Relaxed structures from a DFT study of Al(acac)Cl adsorbed on Al/Rh-terminated RhAl(110)

They can include metastable forms and reference structures, such as a clean host or a free molecule. Learned potentials proposed many of the starting structures, and made any amorphous part.

A slab (Al33C5ClH7O2Rh32), relaxed in rev-vdW-DF2 with the first 32 atoms held:
80
Lattice="10.3569 0 0 -3.4523 9.7646 0 0 0 25" pbc="T T F"
Rh 0.863 1.221 6
Al 3.452 1.221 6
Rh 6.042 1.221 6
Al 8.631 1.221 6
Al 0 3.662 6
Rh 2.589 3.662 6
Al 5.178 3.662 6
Rh 7.768 3.662 6
Rh -0.863 6.103 6
Al 1.726 6.103 6
Rh 4.315 6.103 6
Al 6.905 6.103 6
Al -1.726 8.544 6
Rh 0.863 8.544 6
Al 3.452 8.544 6
Rh 6.042 8.544 6
Al 0 0 8.114
Rh 2.589 0 8.114
Al 5.178 0 8.114
Rh 7.768 0 8.114
Rh -0.863 2.441 8.114
Al 1.726 2.441 8.114
Rh 4.315 2.441 8.114
Al 6.905 2.441 8.114
Al -1.726 4.882 8.114
Rh 0.863 4.882 8.114
Al 3.452 4.882 8.114
Rh 6.042 4.882 8.114
Rh -2.589 7.324 8.114
Al 0 7.324 8.114
Rh 2.589 7.324 8.114
Al 5.179 7.324 8.114
Rh 0.849 1.232 10.204
Al 3.453 1.224 10.245
Rh 6.047 1.213 10.176
Rh 2.579 3.67 10.183
Al 5.174 3.663 10.247
Rh 7.783 3.653 10.204
Rh -0.852 6.096 10.184
Rh 4.315 6.102 10.187
Al 6.907 6.106 10.245
Al -1.724 8.54 10.247
Rh 0.862 8.543 10.187
Al 3.44 8.526 10.237
Rh 6.031 8.547 10.177
Al 8.643 1.238 10.259
Al -0.001 3.661 10.28
Al 1.729 6.107 10.258
Rh 4.301 2.446 12.246
Rh -2.58 7.312 12.247
Rh 2.596 0.006 12.253
Rh 7.778 0.016 12.281
Rh 0.872 4.896 12.27
Rh 6.044 4.891 12.253
Rh 2.6 7.339 12.27
Al 5.194 0.017 12.435
Al 1.739 2.442 12.416
Al 6.85 2.438 12.394
Rh 9.484 2.429 12.354
Al -1.731 4.896 12.418
Al 3.467 4.895 12.437
Al 0.006 7.341 12.438
Al 5.189 7.345 12.442
Al 6.918 9.713 12.396
Al 8.03 0.404 14.637
Cl 9.325 2.155 15.093
H 3.868 0.019 15.546
O 6.497 0.634 15.618
H 5.317 6.077 15.612
O 5.19 8.769 15.649
C 2.413 9.394 16.143
C 4.38 7.897 16.168
C 3.012 8.144 16.365
C 4.995 6.588 16.538
C 0.981 9.643 16.485
H 2.403 7.35 16.792
H 4.345 0.82 17.046
H 4.304 5.937 17.084
H 5.905 6.761 17.131
H 0.533 8.819 17.051

A slab (Al33C5ClH7O2Rh32), relaxed in rev-vdW-DF2 with the first 32 atoms held:
80
Lattice="10.3569 0 0 -3.4523 9.7646 0 0 0 25" pbc="T T F"
Rh 0.863 1.221 6
Al 3.452 1.221 6
Rh 6.042 1.221 6
Al 8.631 1.221 6
Al 0 3.662 6
Rh 2.589 3.662 6
Al 5.178 3.662 6
Rh 7.768 3.662 6
Rh -0.863 6.103 6
Al 1.726 6.103 6
Rh 4.315 6.103 6
Al 6.905 6.103 6
Al -1.726 8.544 6
Rh 0.863 8.544 6
Al 3.452 8.544 6
Rh 6.042 8.544 6
Al 0 0 8.114
Rh 2.589 0 8.114
Al 5.178 0 8.114
Rh 7.768 0 8.114
Rh -0.863 2.441 8.114
Al 1.726 2.441 8.114
Rh 4.315 2.441 8.114
Al 6.905 2.441 8.114
Al -1.726 4.882 8.114
Rh 0.863 4.882 8.114
Al 3.452 4.882 8.114
Rh 6.042 4.882 8.114
Rh -2.589 7.324 8.114
Al 0 7.324 8.114
Rh 2.589 7.324 8.114
Al 5.179 7.324 8.114
Rh 0.856 1.212 10.175
Al 3.438 1.229 10.23
Rh 6.055 1.211 10.2
Al -0.011 3.645 10.242
Rh 2.575 3.667 10.172
Al 5.184 3.671 10.223
Rh 7.775 3.657 10.174
Rh -0.85 6.107 10.201
Rh 4.303 6.119 10.181
Al 6.917 6.101 10.24
Al -1.732 8.535 10.238
Rh 0.883 8.523 10.242
Rh 6.027 8.563 10.199
Al 8.631 1.208 10.28
Al 1.723 6.099 10.257
Al 3.458 8.539 10.289
Rh 4.289 2.5 12.209
Rh 0.855 4.847 12.235
Rh 6.062 4.862 12.237
Rh -2.564 7.322 12.246
Rh 2.542 0.03 12.274
Al 5.139 0.102 12.302
Rh 9.482 2.424 12.266
Al 6.93 2.445 12.393
Al 3.49 4.848 12.389
Al 8.628 4.875 12.43
Rh 2.692 7.195 12.402
Al 5.267 7.272 12.38
Rh 4.275 9.656 12.417
Al 10.346 0.003 12.505
Al 1.707 2.408 12.454
Al -0.003 7.342 12.578
O 5.299 0.26 14.162
O 0.554 7.678 14.417
C 3.159 9.441 14.36
C 1.874 7.158 14.496
C 3.04 7.974 14.488
Al 0.096 9.487 14.515
H 1.169 5.133 14.832
H 3.92 7.497 14.931
H 7.419 1.438 15.326
H 2.872 5.408 15.309
C 1.872 5.863 15.269
C 7.323 0.361 15.51
H 4.879 9.71 15.647
H 1.533 6.074 16.299
H 6.746 0.213 16.442
Cl 2.939 0.249 16.479

A slab (Al33C5ClH7O2Rh32), relaxed in rev-vdW-DF2 with the first 32 atoms held:
80
Lattice="10.3569 0 0 -3.4523 9.7646 0 0 0 25" pbc="T T F"
Rh 0.863 1.221 6
Al 3.452 1.221 6
Rh 6.042 1.221 6
Al 8.631 1.221 6
Al 0 3.662 6
Rh 2.589 3.662 6
Al 5.178 3.662 6
Rh 7.768 3.662 6
Rh -0.863 6.103 6
Al 1.726 6.103 6
Rh 4.315 6.103 6
Al 6.905 6.103 6
Al -1.726 8.544 6
Rh 0.863 8.544 6
Al 3.452 8.544 6
Rh 6.042 8.544 6
Al 0 0 8.114
Rh 2.589 0 8.114
Al 5.178 0 8.114
Rh 7.768 0 8.114
Rh -0.863 2.441 8.114
Al 1.726 2.441 8.114
Rh 4.315 2.441 8.114
Al 6.905 2.441 8.114
Al -1.726 4.882 8.114
Rh 0.863 4.882 8.114
Al 3.452 4.882 8.114
Rh 6.042 4.882 8.114
Rh -2.589 7.324 8.114
Al 0 7.324 8.114
Rh 2.589 7.324 8.114
Al 5.179 7.324 8.114
Rh 0.866 1.217 10.173
Al 3.442 1.199 10.216
Rh 6.049 1.217 10.219
Al 0.012 3.673 10.228
Rh 2.586 3.661 10.164
Rh 7.754 3.666 10.223
Rh -0.874 6.109 10.178
Al 1.722 6.1 10.24
Rh 4.331 6.095 10.2
Al -1.728 8.542 10.237
Rh 0.873 8.546 10.201
Rh 6.025 8.551 10.182
Al 8.633 1.215 10.262
Al 5.188 3.675 10.253
Al 6.902 6.102 10.263
Al 3.448 8.553 10.264
Rh 2.586 0.002 12.236
Rh -0.787 2.465 12.22
Rh 4.288 2.459 12.23
Rh 0.855 4.886 12.245
Rh -2.585 7.334 12.249
Rh 2.592 7.296 12.241
Rh 6.033 4.875 12.34
Rh 4.36 9.741 12.346
Al 0.027 0.011 12.396
Al 6.993 2.413 12.44
Al -1.701 4.899 12.412
Al 3.397 4.854 12.419
Al 0 7.318 12.412
Al 5.182 7.33 12.387
Al 1.767 2.461 12.487
Al 5.151 0.014 12.557
C 7.13 0.647 14.344
O 6.871 2.092 14.299
Al 5.161 2.774 14.466
H 2.598 8.577 14.833
C 2.437 9.659 14.763
H 9.156 1.011 15.052
Cl 5.641 4.837 15.074
C 8.269 0.427 15.337
H 5.09 9.13 15.397
H -0.593 9.318 15.377
C 4.812 0.374 15.515
O 4.553 1.654 15.718
H 0.623 8.157 15.993
C 0.305 9.207 16.016
H 7.932 0.763 16.337
H 0.012 9.492 17.037

A slab (Al33C5ClH7O2Rh32), relaxed in rev-vdW-DF2 with the first 32 atoms held:
80
Lattice="10.3569 0 0 -3.4523 9.7646 0 0 0 25" pbc="T T F"
Rh 0.863 1.221 6
Al 3.452 1.221 6
Rh 6.042 1.221 6
Al 8.631 1.221 6
Al 0 3.662 6
Rh 2.589 3.662 6
Al 5.178 3.662 6
Rh 7.768 3.662 6
Rh -0.863 6.103 6
Al 1.726 6.103 6
Rh 4.315 6.103 6
Al 6.905 6.103 6
Al -1.726 8.544 6
Rh 0.863 8.544 6
Al 3.452 8.544 6
Rh 6.042 8.544 6
Al 0 0 8.114
Rh 2.589 0 8.114
Al 5.178 0 8.114
Rh 7.768 0 8.114
Rh -0.863 2.441 8.114
Al 1.726 2.441 8.114
Rh 4.315 2.441 8.114
Al 6.905 2.441 8.114
Al -1.726 4.882 8.114
Rh 0.863 4.882 8.114
Al 3.452 4.882 8.114
Rh 6.042 4.882 8.114
Rh -2.589 7.324 8.114
Al 0 7.324 8.114
Rh 2.589 7.324 8.114
Al 5.179 7.324 8.114
Rh 0.859 1.226 10.182
Al 3.455 1.222 10.239
Rh 6.038 1.225 10.176
Al 8.632 1.21 10.243
Rh 2.546 3.685 10.216
Al 5.174 3.656 10.246
Rh 7.767 3.655 10.174
Rh -0.826 6.094 10.219
Rh 4.312 6.101 10.188
Al 6.893 6.093 10.228
Rh 0.869 8.533 10.209
Rh 6.061 8.533 10.179
Al -1.719 8.555 10.248
Al 3.466 8.554 10.24
Al 0.001 3.665 10.263
Al 1.724 6.101 10.284
Rh 2.589 0.016 12.245
Rh 7.779 0.006 12.246
Rh -0.861 2.435 12.244
Rh 4.308 2.438 12.249
Rh 2.638 7.333 12.248
Rh 6.037 4.878 12.252
Al 8.591 4.872 12.286
Rh 7.763 7.306 12.282
Al 5.198 0.033 12.42
Al 1.738 2.406 12.401
Al 6.888 2.423 12.444
Al 3.496 4.854 12.381
Rh 0.902 4.891 12.546
Al -0.006 7.398 12.508
Al 5.23 7.353 12.454
Al 6.901 9.73 12.479
O -0.025 7.034 14.428
C 0.919 5.999 14.515
Al -1.905 6.9 14.592
H 2.654 7.321 14.551
C 0.481 4.658 14.771
H 1.249 3.956 15.104
C 2.202 6.486 15.131
C -0.848 4.31 15.184
O 8.525 5.141 15.184
H 2.944 5.683 15.231
H -0.358 2.226 15.513
H 8.245 2.62 15.531
C 9.249 2.974 15.801
H 1.967 6.896 16.131
Cl -2.567 7.998 16.3
H -1.087 3.095 16.899

A slab (Al33C5ClH7O2Rh32), relaxed in rev-vdW-DF2 with the first 32 atoms held:
80
Lattice="10.3569 0 0 -3.4523 9.7646 0 0 0 25" pbc="T T F"
Rh 0.863 1.221 6
Al 3.452 1.221 6
Rh 6.042 1.221 6
Al 8.631 1.221 6
Al 0 3.662 6
Rh 2.589 3.662 6
Al 5.178 3.662 6
Rh 7.768 3.662 6
Rh -0.863 6.103 6
Al 1.726 6.103 6
Rh 4.315 6.103 6
Al 6.905 6.103 6
Al -1.726 8.544 6
Rh 0.863 8.544 6
Al 3.452 8.544 6
Rh 6.042 8.544 6
Al 0 0 8.114
Rh 2.589 0 8.114
Al 5.178 0 8.114
Rh 7.768 0 8.114
Rh -0.863 2.441 8.114
Al 1.726 2.441 8.114
Rh 4.315 2.441 8.114
Al 6.905 2.441 8.114
Al -1.726 4.882 8.114
Rh 0.863 4.882 8.114
Al 3.452 4.882 8.114
Rh 6.042 4.882 8.114
Rh -2.589 7.324 8.114
Al 0 7.324 8.114
Rh 2.589 7.324 8.114
Al 5.179 7.324 8.114
Rh 0.868 1.219 10.175
Al 3.446 1.206 10.246
Rh 6.024 1.228 10.178
Al 8.629 1.231 10.228
Al 0.004 3.662 10.246
Rh 2.591 3.66 10.184
Rh 7.749 3.677 10.189
Rh -0.873 6.122 10.194
Al 1.718 6.094 10.238
Rh 4.336 6.094 10.198
Rh 0.869 8.53 10.192
Rh 6.053 8.539 10.207
Al 3.441 8.553 10.248
Al 5.173 3.655 10.261
Al 6.915 6.105 10.289
Al -1.721 8.537 10.278
Rh 7.731 0.069 12.221
Rh 9.494 2.428 12.24
Rh 4.294 2.422 12.25
Rh 0.878 4.883 12.253
Rh 2.575 7.317 12.301
Al 5.146 7.401 12.322
Rh -0.867 9.756 12.265
Al 0.028 0.009 12.388
Al 1.712 2.434 12.441
Al 6.898 2.452 12.416
Al -1.661 4.843 12.374
Al 3.457 4.894 12.39
Rh 6.081 4.862 12.364
Rh 7.747 7.231 12.41
Al -0.001 7.33 12.512
Al 1.711 9.734 12.474
O 5.358 7.661 14.164
C 6.649 7.016 14.354
C 6.447 5.546 14.508
Al 3.599 7.181 14.592
H 7.352 5.017 14.827
C 5.258 4.934 15.016
O 4.105 5.531 15.187
H 4.486 2.935 15.264
H -2.823 8.749 15.316
H 6.271 3.048 15.404
C 7.395 7.676 15.498
C 5.322 3.557 15.615
H -1.971 7.219 15.632
Cl 2.81 8.269 16.248
H 6.815 7.547 16.432
H 5.209 3.67 16.707
